Relaxed structures: P-62m TaN(10-11) on Pm-3m LaSn3(100)

4 cells of TaN(10-11) on 5 of LaSn3(100), with [10-1-2] along [012]; the film is strained by +2.9% and −0.1% in the plane and −0.5% along its normal. The learned potential PET-MAD placed the film on the substrate, for up to three pairs of terminations. DFT then relaxed up to 6 Å on each side of the interface, with the rest of the substrate held and the rest of the film rigid, and the same atoms of each slab alone.

The interface (15 La, 60 N, 45 Sn and 60 Ta atoms), relaxed in r2SCAN+rVV10:
180
Lattice="4.7812 9.5623 0 -9.5623 4.7812 0 0 0 40.32" pbc="T T F"
Sn -4.788 2.398 7.441
Sn -0.006 2.398 7.441
Sn -7.168 4.755 7.435
Sn -2.386 4.755 7.435
Sn -4.788 7.18 7.441
Sn -0.006 7.18 7.441
Sn -7.168 9.536 7.435
Sn -2.386 9.536 7.435
Sn 2.395 9.536 7.435
Sn -4.788 11.961 7.441
Sn -2.389 2.389 9.559
Sn -7.17 7.17 9.559
Sn -2.389 7.17 9.559
Sn 2.393 7.17 9.559
Sn -2.389 11.951 9.559
La -4.784 4.781 10.057
La -0.003 4.781 10.057
La -4.784 9.562 10.057
La -0.003 9.562 10.057
La 4.778 9.562 10.057
Sn -4.781 2.391 12.306
Sn 0 2.391 12.306
Sn -7.172 4.781 12.306
Sn -2.391 4.781 12.306
Sn 2.391 4.781 12.306
Sn -4.781 7.172 12.306
Sn 0 7.172 12.306
Sn -2.391 9.562 12.306
Sn 2.391 9.562 12.306
Sn -4.781 11.953 12.306
La 0 0 14.696
Sn -2.391 2.391 14.696
La -4.781 4.781 14.696
La 0 4.781 14.696
Sn -7.172 7.172 14.696
Sn -2.391 7.172 14.696
Sn 2.391 7.172 14.696
La -4.781 9.562 14.696
La 0 9.562 14.696
Sn -2.391 11.953 14.696
Sn -4.578 7.231 17.039
Sn -4.586 11.986 17.015
Sn -4.514 2.42 17.116
Sn -2.31 4.867 17.084
Sn -2.354 9.617 17.112
Sn 2.404 9.587 17.1
Sn 2.155 4.737 17.196
Sn -7.225 4.86 17.228
Sn 0.071 7.104 17.153
Sn 0.011 2.349 17.293
La -4.956 9.725 19.245
Sn -2.159 12.093 19.279
La -4.615 5.017 19.355
La 0.057 9.55 19.48
Sn -7.434 6.786 19.732
La 4.454 9.002 19.669
La -0.353 4.625 19.866
Sn 2.107 6.745 19.851
Sn -2.411 2.116 20.247
Sn -2.478 7.728 20.203
N -4.328 11.209 21.579
N 0.487 3.071 21.719
N -4.379 5.218 21.69
N 0.419 8.964 21.736
Ta -4.211 3.248 22.198
Ta -8.894 5.848 22.182
Ta 0.567 6.976 22.171
Ta -4.119 9.262 22.211
N 3.956 8.95 22.409
N -0.886 5.354 22.466
Ta -2.767 6.159 22.52
Ta -7.413 8.597 22.508
Ta 2.087 9.797 22.498
Ta -2.748 12.124 22.452
N -5.58 7.708 22.573
N -0.888 11.31 22.566
Ta -5.986 11.632 22.8
Ta -1.226 3.281 22.912
Ta -5.995 5.68 22.89
Ta -1.235 9.25 22.924
N -7.773 4.423 23.387
N 1.784 5.641 23.408
N -3.018 2.019 23.497
N -2.997 7.972 23.51
N -0.266 1.622 24.008
N -5.064 3.984 24.024
N -0.267 7.592 24.035
N -5.054 9.971 23.997
Ta -0.137 5.482 24.507
Ta -4.904 13.844 24.463
Ta -4.904 7.859 24.553
Ta -0.141 11.45 24.553
N -1.576 3.907 24.942
Ta -3.435 4.808 24.944
N -6.354 6.289 24.937
Ta -8.205 7.223 24.94
N 3.221 7.491 24.887
Ta 1.366 8.405 24.936
Ta -3.439 10.806 24.925
N -1.585 9.882 24.951
Ta -1.962 1.799 25.318
Ta -6.758 4.197 25.302
Ta -1.96 7.774 25.334
Ta -6.748 10.184 25.292
N 1.058 4.235 25.865
N -3.722 6.602 25.886
N 1.06 10.193 25.881
N -3.727 12.597 25.855
N -0.961 6.159 26.411
N -5.751 8.558 26.414
N 3.823 9.744 26.391
N -0.97 12.143 26.418
Ta -0.834 4.05 26.946
Ta -5.619 12.419 26.929
Ta -5.623 6.437 26.951
Ta -0.841 10.025 26.957
N -2.305 2.488 27.347
Ta -4.134 3.409 27.346
N -7.087 4.879 27.347
Ta -8.915 5.799 27.346
N 2.476 6.074 27.347
Ta 0.647 6.995 27.346
N -2.305 8.465 27.347
Ta -4.134 9.385 27.346
Ta -2.669 6.365 27.747
Ta -7.45 8.756 27.747
Ta 2.112 9.951 27.747
Ta -2.669 12.342 27.747
N 0.343 2.796 28.287
N -4.439 5.186 28.287
N 0.343 8.772 28.287
N -4.439 11.163 28.287
N -1.67 4.743 28.828
N -6.451 7.133 28.828
N 3.112 8.329 28.828
N -1.67 10.719 28.828
Ta -1.556 2.637 29.386
Ta -6.337 5.027 29.386
Ta -1.556 8.613 29.386
Ta -6.337 11.004 29.386
N 1.797 4.647 29.778
Ta -0.058 5.538 29.78
N -2.984 7.037 29.778
Ta -4.839 7.929 29.78
N 1.797 10.623 29.778
Ta -0.058 11.514 29.78
N -2.984 13.014 29.778
Ta -4.839 13.905 29.78
Ta -3.377 4.938 30.164
Ta -8.159 7.328 30.164
Ta 1.404 8.524 30.164
Ta -3.377 10.914 30.164
N -0.359 1.38 30.678
N -5.14 3.771 30.678
N -0.359 7.357 30.678
N -5.14 9.747 30.678
N -2.331 3.329 31.3
N -7.112 5.719 31.3
N 2.45 6.914 31.3
N -2.331 9.305 31.3
Ta -2.33 7.088 31.817
Ta -7.111 9.478 31.817
Ta 2.451 10.674 31.817
Ta -2.33 13.064 31.817
Ta -0.695 4.249 32.169
Ta -5.476 6.639 32.169
Ta -0.695 10.225 32.169
Ta -5.476 12.616 32.169
N 1.012 3.179 32.263
N -3.769 5.569 32.263
N 1.012 9.155 32.263
N -3.769 11.546 32.263
Ta -4.176 3.465 32.436
Ta -8.957 5.855 32.436
Ta 0.605 7.051 32.436
Ta -4.176 9.441 32.436
N -0.981 6.017 33.029
N -5.762 8.408 33.029
N 3.8 9.603 33.029
N -0.981 11.993 33.029

The strained slab of P-62m TaN(10-11) alone (60 N and 60 Ta atoms), relaxed in r2SCAN+rVV10:
120
Lattice="4.7812 9.5623 0 -9.5623 4.7812 0 0 0 25.6" pbc="T T F"
N 0.413 2.926 7.14
N -4.368 5.316 7.14
N 0.413 8.902 7.14
N -4.368 11.293 7.14
Ta -4.227 3.427 7.688
Ta -9.008 5.818 7.688
Ta 0.554 7.013 7.688
Ta -4.227 9.404 7.688
N -0.907 5.391 7.944
N -5.689 7.782 7.944
N 3.874 8.977 7.944
N -0.908 11.368 7.944
Ta -2.785 6.149 8.01
Ta -7.567 8.54 8.01
Ta 1.996 9.735 8.01
Ta -2.785 12.126 8.01
Ta -1.274 3.327 8.307
Ta -6.055 5.718 8.307
Ta -1.274 9.303 8.307
Ta -6.055 11.694 8.307
N -3.04 2.031 8.891
N -7.821 4.422 8.891
N 1.741 5.617 8.891
N -3.04 8.008 8.891
N -0.282 1.611 9.465
N -5.063 4.002 9.465
N -0.282 7.588 9.464
N -5.063 9.978 9.465
Ta -0.152 5.476 9.974
Ta -4.934 7.866 9.974
Ta -0.153 11.452 9.974
Ta -4.934 13.843 9.974
N -1.594 3.9 10.374
Ta -3.437 4.83 10.394
N -6.375 6.291 10.374
Ta -8.218 7.221 10.394
N 3.187 7.486 10.374
Ta 1.344 8.416 10.394
N -1.594 9.877 10.374
Ta -3.437 10.807 10.394
Ta -1.991 1.812 10.76
Ta -6.772 4.203 10.76
Ta -1.991 7.789 10.76
Ta -6.772 10.179 10.76
N 1.036 4.233 11.331
N -3.745 6.623 11.331
N 1.036 10.209 11.331
N -3.745 12.6 11.331
N -0.986 6.168 11.86
N -5.768 8.559 11.86
N 3.795 9.754 11.86
N -0.986 12.145 11.86
Ta -0.863 4.054 12.395
Ta -5.644 6.445 12.395
Ta -0.863 10.031 12.395
Ta -5.644 12.421 12.395
N -2.329 2.492 12.799
Ta -4.157 3.413 12.799
N -7.11 4.883 12.799
Ta -8.938 5.803 12.799
N 2.452 6.078 12.799
Ta 0.624 6.998 12.799
N -2.329 8.469 12.799
Ta -4.157 9.389 12.799
Ta -2.692 6.369 13.2
Ta -7.473 8.76 13.2
Ta 2.089 9.955 13.2
Ta -2.692 12.346 13.2
N 0.319 2.8 13.739
N -4.462 5.19 13.739
N 0.319 8.776 13.739
N -4.462 11.167 13.739
N -1.693 4.747 14.281
N -6.474 7.137 14.281
N 3.088 8.332 14.281
N -1.693 10.723 14.281
Ta -1.579 2.641 14.838
Ta -6.361 5.031 14.838
Ta -1.579 8.617 14.838
Ta -6.36 11.008 14.838
N 1.774 4.651 15.23
Ta -0.082 5.542 15.233
N -3.007 7.041 15.23
Ta -4.863 7.933 15.233
N 1.774 10.627 15.23
Ta -0.082 11.518 15.233
N -3.007 13.018 15.23
Ta -4.863 13.909 15.233
Ta -3.401 4.942 15.616
Ta -8.182 7.332 15.616
Ta 1.38 8.527 15.616
Ta -3.401 10.918 15.616
N -0.382 1.384 16.13
N -5.163 3.775 16.13
N -0.382 7.361 16.13
N -5.163 9.751 16.13
N -2.354 3.332 16.752
N -7.136 5.723 16.752
N 2.427 6.918 16.752
N -2.354 9.309 16.752
Ta -2.354 7.091 17.269
Ta -7.135 9.482 17.269
Ta 2.428 10.677 17.269
Ta -2.354 13.068 17.269
Ta -0.719 4.253 17.621
Ta -5.5 6.643 17.621
Ta -0.718 10.229 17.621
Ta -5.5 12.62 17.621
N 0.989 3.183 17.716
N -3.793 5.573 17.716
N 0.988 9.159 17.716
N -3.793 11.55 17.716
Ta -4.199 3.469 17.889
Ta -8.98 5.859 17.889
Ta 0.582 7.055 17.889
Ta -4.199 9.445 17.889
N -1.004 6.021 18.482
N -5.785 8.411 18.482
N 3.777 9.607 18.482
N -1.004 11.997 18.482

The interface (15 La, 60 N, 45 Sn and 60 Ta atoms), relaxed in r2SCAN+rVV10:
180
Lattice="4.7812 9.5623 0 -9.5623 4.7812 0 0 0 38.4" pbc="T T F"
Sn -2.404 2.389 6.718
La -4.792 4.783 6.719
La -0.011 4.783 6.719
Sn -7.185 7.17 6.718
Sn -2.404 7.17 6.718
Sn 2.377 7.17 6.718
La -4.792 9.564 6.719
La -0.011 9.564 6.719
La 4.77 9.564 6.719
Sn -2.404 11.951 6.718
Sn -4.78 2.393 8.977
Sn 0.001 2.393 8.977
Sn -7.172 4.785 8.974
Sn -2.39 4.785 8.974
Sn 2.391 4.785 8.974
Sn -4.78 7.175 8.977
Sn 0.001 7.175 8.977
Sn -2.39 9.566 8.974
Sn 2.391 9.566 8.974
Sn -4.78 11.956 8.977
La 0 0 11.313
Sn -2.391 2.391 11.313
La -4.781 4.781 11.313
La 0 4.781 11.313
Sn -7.172 7.172 11.313
Sn -2.391 7.172 11.313
Sn 2.391 7.172 11.313
La -4.781 9.562 11.313
La 0 9.562 11.313
Sn -2.391 11.953 11.313
Sn -4.781 2.391 13.704
Sn 0 2.391 13.704
Sn -7.172 4.781 13.704
Sn -2.391 4.781 13.704
Sn 2.391 4.781 13.704
Sn -4.781 7.172 13.704
Sn 0 7.172 13.704
Sn -2.391 9.562 13.704
Sn 2.391 9.562 13.704
Sn -4.781 11.953 13.704
Sn -2.464 7.195 15.899
Sn -2.418 2.378 16.038
La -9.497 4.755 15.982
La -0.017 4.813 16.022
Sn -7.153 7.232 15.971
Sn 2.357 7.222 16.042
Sn -2.377 11.938 15.988
La -0.044 9.558 16.057
La -4.856 4.837 16.219
La -4.846 9.622 16.281
Sn 0.228 2.54 18.35
Sn -0.821 6.976 18.489
Sn 2.799 9.959 18.489
Sn 0.122 11.717 18.456
Sn -4.728 12.242 18.502
Sn -2.276 4.263 18.649
Sn -2.225 9.642 18.65
Sn -4.25 7.127 18.77
Sn -6.991 4.731 18.943
Sn 2.424 5.583 18.921
N 0.482 3.042 20.477
N -4.359 5.53 20.505
N 0.461 9.017 20.509
N -4.312 11.45 20.465
Ta -4.214 9.394 20.841
Ta -4.214 3.53 20.89
Ta -8.971 5.819 20.927
Ta 0.598 7.061 20.944
Ta -2.662 6.35 21.272
N -5.671 7.86 21.338
Ta -7.48 8.731 21.311
N 3.939 9.054 21.33
Ta 2.059 9.896 21.277
Ta -2.687 12.327 21.295
N -0.813 5.482 21.379
N -0.871 11.478 21.358
Ta -1.19 3.438 21.651
Ta -6.004 5.806 21.687
Ta -1.171 9.408 21.659
Ta -5.984 11.78 21.665
N -2.985 2.199 22.159
N -7.784 4.567 22.239
N 1.803 5.764 22.239
N -2.98 8.177 22.171
N -0.258 1.755 22.768
N -5.034 4.16 22.786
N -0.251 7.737 22.803
N -5.024 10.119 22.752
Ta -0.104 5.628 23.325
Ta -4.891 8.026 23.287
Ta -0.108 11.615 23.293
Ta -4.909 13.996 23.311
N -1.558 4.058 23.701
Ta -3.412 4.984 23.709
N -6.349 6.452 23.717
Ta -8.209 7.361 23.718
N 3.226 7.635 23.709
Ta 1.367 8.558 23.726
N -1.566 10.042 23.705
Ta -3.424 10.95 23.703
Ta -1.959 1.968 24.071
Ta -6.736 4.349 24.095
Ta -1.961 7.947 24.078
Ta -6.722 10.322 24.089
N -3.706 6.773 24.645
N 1.075 10.355 24.649
N 1.077 4.372 24.659
N -3.711 12.741 24.651
N -0.954 6.321 25.189
N -5.725 8.707 25.182
N 3.828 9.908 25.188
N -0.947 12.294 25.185
Ta -0.825 4.203 25.724
Ta -5.605 6.597 25.722
Ta -0.825 10.183 25.72
Ta -5.605 12.571 25.726
N -2.29 2.644 26.123
Ta -4.118 3.565 26.123
N -7.071 5.035 26.123
Ta -8.899 5.956 26.123
N 2.491 6.23 26.123
Ta 0.663 7.151 26.123
N -2.29 8.621 26.123
Ta -4.118 9.541 26.123
Ta -2.653 6.522 26.524
Ta -7.434 8.912 26.524
Ta 2.128 10.107 26.524
Ta -2.653 12.498 26.524
N 0.358 2.952 27.063
N -4.423 5.343 27.063
N 0.358 8.928 27.063
N -4.423 11.319 27.063
N -1.654 4.899 27.605
N -6.435 7.29 27.605
N 3.127 8.485 27.605
N -1.654 10.876 27.605
Ta -1.54 2.793 28.162
Ta -6.321 5.184 28.162
Ta -1.54 8.77 28.162
Ta -6.321 11.16 28.162
N 1.813 4.803 28.554
Ta -0.042 5.694 28.557
N -2.968 7.194 28.554
Ta -4.824 8.085 28.557
N 1.813 10.78 28.554
Ta -0.042 11.671 28.557
N -2.968 13.17 28.554
Ta -4.824 14.061 28.557
Ta -3.361 5.094 28.94
Ta -8.143 7.485 28.94
Ta 1.42 8.68 28.94
Ta -3.361 11.07 28.94
N -0.343 1.537 29.454
N -5.124 3.927 29.454
N -0.343 7.513 29.454
N -5.124 9.904 29.454
N -2.315 3.485 30.076
N -7.096 5.875 30.076
N 2.466 7.071 30.076
N -2.315 9.461 30.076
Ta -2.314 1.268 30.593
Ta -7.096 3.658 30.593
Ta -2.314 7.244 30.593
Ta -7.095 9.635 30.593
Ta -0.679 4.405 30.945
Ta -5.46 6.796 30.945
Ta -0.679 10.382 30.945
Ta -5.46 12.772 30.945
N 1.028 3.335 31.04
N -3.753 5.726 31.04
N 1.028 9.311 31.04
N -3.753 11.702 31.04
Ta -4.16 3.621 31.213
Ta -8.941 6.012 31.213
Ta 0.621 7.207 31.213
Ta -4.16 9.598 31.213
N -0.965 6.173 31.806
N -5.746 8.564 31.806
N 3.816 9.759 31.806
N -0.965 12.15 31.806
